Relaxed crystal structures

Sc5O7 (P-1), relaxed in r2SCAN:
{"group": "P-1", "cell": {"a": 5.378, "b": 5.289, "c": 5.467, "alpha": 101.46, "beta": 97.42, "gamma": 100.97}, "sites": [["Sc", "1a", 0, 0, 0], ["Sc", "2i", 0.4391, 0.7053, 0.8445], ["Sc", "2i", 0.1557, 0.612, 0.3093], ["O", "1h", 0.5, 0.5, 0.5], ["O", "2i", 0.339, 0.9259, 0.1731], ["O", "2i", 0.0851, 0.7492, 0.6689], ["O", "2i", 0.7903, 0.6308, 0.0461]]}

Sc3TiO6 (R-3), relaxed in r2SCAN:
{"group": "R-3", "cell": {"a": 8.871, "c": 10.258}, "sites": [["Sc", "18f", 0.0419, 0.2665, 0.2049], ["Ti", "3a", 0, 0, 0], ["Ti", "3b", 0, 0, 0.5], ["O", "18f", 0.0245, 0.2129, 0.401], ["O", "18f", 0.0275, 0.1879, 0.8759]]}

Sc3TiO6 (Ia-3), relaxed in r2SCAN:
{"group": "Ia-3", "cell": {"a": 9.766}, "sites": [["Ti", "8b", 0.25, 0.25, 0.25], ["Sc", "24d", 0.9653, 0, 0.25], ["O", "48e", 0.3895, 0.1549, 0.3791]]}

YSc2O4 (Pm), relaxed in r2SCAN:
{"group": "Pm", "cell": {"a": 9.199, "b": 3.158, "c": 11.168, "beta": 90.41}, "sites": [["Y", "1a", 0, 0, 0], ["Y", "1a", 0.4953, 0, 0.7946], ["Y", "1b", 0.0093, 0.5, 0.4998], ["Y", "1b", 0.5077, 0.5, 0.2986], ["Sc", "1a", 0.155, 0, 0.7506], ["Sc", "1a", 0.1776, 0, 0.2606], ["Sc", "1a", 0.6662, 0, 0.0353], ["Sc", "1a", 0.6758, 0, 0.5348], ["Sc", "1b", 0.3236, 0.5, 0.0379], ["Sc", "1b", 0.3498, 0.5, 0.5464], ["Sc", "1b", 0.8272, 0.5, 0.7547], ["Sc", "1b", 0.8496, 0.5, 0.2489], ["O", "1a", 0.1812, 0, 0.5605], ["O", "1a", 0.2498, 0, 0.9373], ["O", "1a", 0.3857, 0, 0.1665], ["O", "1a", 0.4779, 0, 0.4482], ["O", "1a", 0.6763, 0, 0.2235], ["O", "1a", 0.747, 0, 0.8548], ["O", "1a", 0.8855, 0, 0.6276], ["O", "1a", 0.9787, 0, 0.3465], ["O", "1b", 0.0232, 0.5, 0.8461], ["O", "1b", 0.1169, 0.5, 0.1317], ["O", "1b", 0.254, 0.5, 0.3599], ["O", "1b", 0.323, 0.5, 0.7378], ["O", "1b", 0.527, 0.5, 0.9598], ["O", "1b", 0.6141, 0.5, 0.6615], ["O", "1b", 0.7457, 0.5, 0.429], ["O", "1b", 0.8248, 0.5, 0.0555]]}
